Relaxed surfaces of Ni3AsGa2 (Pnma)

Miller indices refer to the conventional cell with roughly a = 5.3 Å, b = 10.2 Å, c = 5.8 Å. A slab's termination, or an adsorbate's site, needn't be the most stable one. Unless it was free, the lattice is the bulk crystal's, which may come from another functional.

A (001) slab (8 As, 16 Ga and 24 Ni atoms), relaxed in r2SCAN:
48
Lattice="5.338 0 0 0 10.2255 0 0 0 24.9442" pbc="T T F"
As 0.892 7.669 6.765
Ga 1.068 0.684 7.57
Ga 1.068 4.429 7.57
Ni 2.539 2.556 7.849
Ni 2.464 6.352 7.907
Ni 2.464 8.986 7.907
Ni 5.205 2.556 8.372
Ni 5.308 6.338 8.466
Ni 5.308 9.001 8.466
Ga 3.761 0.662 8.687
Ga 3.761 4.451 8.687
As 3.641 7.669 9.326
As 1.551 2.556 9.91
Ga 1.605 5.93 10.182
Ga 1.605 9.409 10.182
Ni 5.32 0.899 10.572
Ni 5.32 4.214 10.572
Ni 0.022 7.669 10.851
Ni 2.709 1.052 11.21
Ni 2.709 4.06 11.21
Ni 2.696 7.669 11.472
As 4.382 2.556 11.949
Ga 4.228 5.831 12.011
Ga 4.228 9.507 12.011
Ga 1.11 0.718 12.933
Ga 1.11 4.394 12.933
As 0.955 7.669 12.996
Ni 2.642 2.556 13.472
Ni 2.629 6.165 13.734
Ni 2.629 9.173 13.734
Ni 5.316 2.556 14.093
Ni 0.018 6.012 14.372
Ni 0.018 9.326 14.372
Ga 3.733 0.817 14.762
Ga 3.733 4.296 14.762
As 3.787 7.669 15.034
As 1.697 2.556 15.618
Ga 1.577 5.775 16.257
Ga 1.577 9.564 16.257
Ni 0.03 1.225 16.478
Ni 0.03 3.888 16.478
Ni 0.133 7.669 16.572
Ni 2.874 1.239 17.037
Ni 2.874 3.873 17.037
Ni 2.799 7.669 17.095
Ga 4.27 5.796 17.374
Ga 4.27 9.542 17.374
As 4.446 2.556 18.179

A (011) slab (12 As, 24 Ga and 36 Ni atoms), relaxed in r2SCAN:
72
Lattice="5.338 0 0 0 11.7804 0 0 0 28.261" pbc="T T F"
As 4.02 1.168 6.996
As 3.987 7.058 6.996
Ni 2.347 5.593 7.606
Ni 0.322 11.483 7.606
Ga 1.064 3.542 7.684
Ga 1.605 9.432 7.684
Ni 5.059 5.388 8.157
Ni 2.948 11.279 8.157
Ni 2.43 1.774 8.604
Ni 0.239 7.664 8.604
Ga 3.541 3.827 8.844
Ga 4.465 9.717 8.844
Ni 5.134 1.936 9.003
Ni 2.873 7.826 9.003
Ga 1.539 5.864 9.71
Ga 1.13 11.754 9.71
Ga 3.735 0.528 10.504
Ni 5.272 4.227 10.53
Ga 4.272 6.418 10.504
Ni 2.735 10.117 10.53
As 1.571 2.605 10.596
As 1.098 8.495 10.596
Ni 2.715 4.545 11.238
Ni 5.292 10.435 11.238
Ni 0.008 1.435 11.997
Ni 2.661 7.326 11.997
Ni 2.682 1.866 12.527
As 4.382 3.508 12.546
Ga 1.018 5.586 12.529
Ni 5.325 7.756 12.527
As 3.625 9.398 12.546
Ga 1.651 11.476 12.529
Ni 2.633 4.268 13.849
Ni 0.036 10.159 13.849
Ga 4.217 0.549 13.986
Ga 3.79 6.439 13.986
Ga 1.121 2.356 14.275
Ga 1.548 8.246 14.275
Ni 5.302 4.526 14.412
Ni 2.705 10.417 14.412
Ni 2.656 1.039 15.734
Ga 3.687 3.209 15.732
As 1.713 5.287 15.715
Ni 0.013 6.929 15.734
Ga 4.32 9.099 15.732
As 0.956 11.177 15.715
Ni 5.33 1.469 16.264
Ni 2.677 7.359 16.264
Ni 0.046 4.25 17.023
Ni 2.623 10.14 17.023
As 3.767 0.3 17.666
Ni 2.603 4.568 17.731
As 4.24 6.19 17.666
Ni 0.066 10.458 17.731
Ga 1.603 2.377 17.757
Ga 1.066 8.267 17.757
Ga 4.208 2.931 18.551
Ga 3.799 8.822 18.551
Ni 0.204 0.969 19.258
Ni 2.465 6.859 19.258
Ga 0.872 4.968 19.417
Ga 1.797 10.858 19.417
Ni 2.908 1.131 19.657
Ni 5.099 7.021 19.657
Ni 2.39 3.406 20.104
Ni 0.279 9.297 20.104
Ga 3.733 5.253 20.577
Ga 4.274 11.143 20.577
Ni 5.016 3.202 20.655
Ni 2.991 9.092 20.655
As 1.318 1.737 21.265
As 1.351 7.627 21.265

A (031) slab (16 As, 32 Ga and 48 Ni atoms), relaxed in r2SCAN with the first 36 atoms held:
96
Lattice="5.338 0 0 0 20.3105 0 0 0 25.0118" pbc="T T F"
Ni 0.028 1.481 10.728
Ni 2.64 11.636 10.728
Ni 2.622 4.796 10.869
Ni 0.047 14.951 10.869
Ni 0.028 8.092 11
Ni 2.64 18.248 11
Ni 2.697 2.063 11.067
Ni 5.309 12.218 11.067
Ni 5.291 5.359 11.197
Ni 2.716 15.514 11.197
Ni 2.697 8.674 11.339
Ni 5.309 18.83 11.339
Ga 1.619 0.098 11.966
As 1.685 6.659 11.955
Ga 1.05 10.254 11.966
As 0.984 16.814 11.955
Ga 1.05 3.387 12.132
Ga 1.619 13.542 12.132
Ga 4.288 1.667 12.88
Ga 3.719 11.823 12.88
Ga 3.719 4.956 13.046
Ga 4.288 15.111 13.046
As 4.354 8.551 13.057
As 3.653 18.706 13.057
Ni 0.028 6.535 13.673
Ni 2.64 16.69 13.673
Ni 2.622 9.85 13.814
Ni 0.047 20.005 13.814
Ni 2.64 2.991 13.945
Ni 0.028 13.147 13.945
Ni 2.697 7.117 14.012
Ni 5.309 17.272 14.012
Ni 2.716 0.258 14.142
Ni 5.291 10.413 14.142
Ni 5.309 3.573 14.284
Ni 2.697 13.728 14.284
As 3.599 8.507 7.102
As 4.408 18.663 7.102
Ga 3.714 1.739 7.265
Ga 4.293 11.894 7.265
Ga 4.328 5.024 7.47
Ga 3.678 15.179 7.47
Ni 2.651 6.574 7.905
Ni 0.018 16.729 7.905
Ni 5.297 9.797 7.995
Ni 2.71 19.952 7.995
Ni 5.233 7.153 8.129
Ni 2.774 17.308 8.129
Ni 5.276 0.244 8.179
Ni 0.049 3.03 8.207
Ni 2.731 10.399 8.179
Ni 2.62 13.185 8.207
Ni 2.729 3.598 8.447
Ni 5.278 13.754 8.447
As 1.663 1.549 8.923
As 1.006 11.704 8.923
Ga 1.082 5.196 8.971
Ga 1.587 15.352 8.971
Ga 1.62 8.46 9.1
Ga 1.049 18.615 9.1
Ga 3.721 6.794 9.982
Ga 4.286 16.949 9.982
Ga 4.245 10.039 10.1
Ga 3.762 20.194 10.1
As 4.354 3.494 10.188
As 3.653 13.649 10.188
As 0.984 1.56 14.824
As 1.685 11.716 14.824
Ga 1.576 5.171 14.912
Ga 1.093 15.326 14.912
Ga 1.052 8.416 15.029
Ga 1.617 18.571 15.029
Ga 4.289 6.75 15.912
Ga 3.718 16.905 15.912
Ga 3.751 10.013 16.041
Ga 4.256 20.168 16.041
As 3.675 3.506 16.088
As 4.332 13.661 16.088
Ni 2.609 1.456 16.565
Ni 0.06 11.611 16.565
Ni 5.289 2.025 16.805
Ni 0.062 4.811 16.833
Ni 2.718 12.18 16.805
Ni 2.607 14.966 16.833
Ni 2.564 8.057 16.882
Ni 0.105 18.212 16.882
Ni 2.628 5.412 17.017
Ni 0.041 15.568 17.017
Ni 5.32 8.635 17.106
Ni 2.687 18.791 17.106
Ga 1.01 0.03 17.541
Ga 1.659 10.186 17.541
Ga 1.624 3.316 17.747
Ga 1.045 13.471 17.747
As 0.93 6.702 17.91
As 1.739 16.857 17.91

A (101) slab (12 As, 24 Ga and 36 Ni atoms), relaxed in r2SCAN:
72
Lattice="7.919 0 0 0 10.2255 0 0 0 25.0052" pbc="T T F"
As 0.935 2.556 7.008
As 5.156 2.556 7.317
Ga 0.851 5.518 7.294
Ga 0.851 9.821 7.294
Ni 7.054 1.256 7.766
Ni 7.054 3.856 7.766
Ga 5.689 5.805 7.77
Ni 7.343 7.669 7.798
Ga 5.689 9.533 7.77
Ni 3.004 2.556 7.971
Ni 3.244 5.902 8.11
Ni 3.244 9.436 8.11
Ni 4.963 7.669 9.056
Ni 4.837 1.112 9.224
Ni 4.837 4 9.224
Ni 0.786 2.556 9.375
As 2.733 7.669 9.445
Ga 2.466 0.834 9.539
Ga 2.466 4.279 9.539
Ni 0.941 6.231 9.539
Ni 0.941 9.108 9.539
As 7.073 7.669 10.038
Ga 7.252 0.738 10.063
Ga 7.252 4.375 10.063
Ga 4.989 5.865 10.814
Ga 4.989 9.473 10.814
As 5.209 2.556 11.021
As 1.806 2.556 11.552
Ni 7.439 2.556 11.722
Ni 7.433 6.121 11.734
Ni 3.524 7.669 11.673
Ni 7.433 9.217 11.734
Ni 3.562 0.996 11.809
Ni 3.562 4.117 11.809
Ga 1.902 5.869 11.79
Ga 1.902 9.469 11.79
Ga 6.74 0.757 13.215
Ga 6.74 4.356 13.215
Ni 5.08 6.108 13.196
Ni 5.08 9.23 13.196
Ni 1.209 1.008 13.272
Ni 5.118 2.556 13.332
Ni 1.209 4.104 13.272
Ni 1.203 7.669 13.283
As 6.836 7.669 13.453
As 3.433 7.669 13.984
Ga 3.653 0.752 14.192
Ga 3.653 4.361 14.192
Ga 1.39 5.851 14.942
Ga 1.39 9.488 14.942
As 1.569 2.556 14.967
Ni 7.7 1.118 15.466
Ni 7.7 3.995 15.466
Ga 6.176 5.947 15.466
Ga 6.176 9.391 15.466
As 5.908 2.556 15.561
Ni 7.856 7.669 15.63
Ni 3.805 6.225 15.781
Ni 3.805 9.113 15.781
Ni 3.679 2.556 15.949
Ni 5.398 0.789 16.895
Ni 5.398 4.323 16.895
Ni 5.638 7.669 17.034
Ga 2.953 0.693 17.235
Ni 1.299 2.556 17.208
Ga 2.953 4.42 17.235
Ni 1.587 6.369 17.239
Ni 1.587 8.969 17.239
Ga 7.791 0.405 17.711
Ga 7.791 4.708 17.711
As 3.486 7.669 17.689
As 7.707 7.669 17.997

A (120) slab (12 As, 24 Ga and 36 Ni atoms), relaxed in r2SCAN:
72
Lattice="5.8496 0 0 0 14.783 0 0 0 24.992" pbc="T T F"
Ga 3.07 6.735 7.26
As 5.138 10.537 7.383
Ga 0.079 14.125 7.634
Ni 4.612 8.408 7.83
Ni 1.324 1.265 8.025
As 2.86 2.973 7.961
Ga 3.441 0.206 8.169
Ni 1.828 5.019 8.196
Ni 4.044 12.655 8.235
Ga 0.511 6.984 8.387
Ni 0.563 11.972 8.462
Ni 4.827 2.134 8.806
Ni 0.956 9.386 8.823
Ga 5.34 4.486 8.94
As 3.116 8.763 9.437
Ni 4.055 6.468 9.497
Ga 2.491 11.382 9.462
Ni 1.877 13.813 9.52
Ni 4.681 10.477 9.834
Ni 1.223 3.084 9.853
As 0.415 0.861 10.085
Ga 5.249 12.898 10.259
Ga 2.418 5.084 10.461
Ni 1.738 7.439 10.639
Ni 4.089 0.174 10.655
Ga 3.502 2.561 10.737
Ga 0.565 9.547 11.22
As 5.467 6.828 11.262
Ni 4.72 4.591 11.35
Ni 1.168 11.914 11.501
Ni 4.048 8.613 11.694
As 2.566 13.734 11.816
Ni 1.861 1.227 11.866
Ga 3.542 10.972 11.97
Ga 0.558 3.209 12.247
Ni 1.144 5.586 12.439
Ni 4.705 13.052 12.553
Ga 5.291 0.646 12.745
Ga 2.307 7.666 13.022
Ni 3.988 2.627 13.126
As 3.283 4.904 13.176
Ni 1.802 10.025 13.298
Ni 4.682 6.724 13.491
Ni 1.129 14.047 13.642
As 0.383 11.81 13.73
Ga 5.285 9.09 13.772
Ga 2.348 1.294 14.255
Ni 1.76 3.681 14.337
Ni 4.111 11.199 14.353
Ga 3.432 13.554 14.531
Ga 0.601 5.74 14.733
As 5.434 2.994 14.907
Ni 4.627 0.771 15.139
Ni 1.168 8.161 15.158
Ni 3.973 4.825 15.472
Ga 3.358 7.256 15.53
Ni 1.795 12.169 15.495
As 2.733 9.874 15.555
Ga 0.51 14.152 16.052
Ni 1.022 1.721 16.186
Ni 4.894 9.252 16.169
Ni 5.287 6.666 16.53
Ga 5.339 11.654 16.605
Ga 2.408 3.648 16.823
Ni 1.806 5.983 16.757
Ni 4.022 13.618 16.796
As 2.99 0.882 17.031
Ni 4.526 2.59 16.967
Ni 1.238 10.23 17.162
Ga 5.77 4.513 17.358
As 0.711 8.101 17.609
Ga 2.78 11.903 17.732
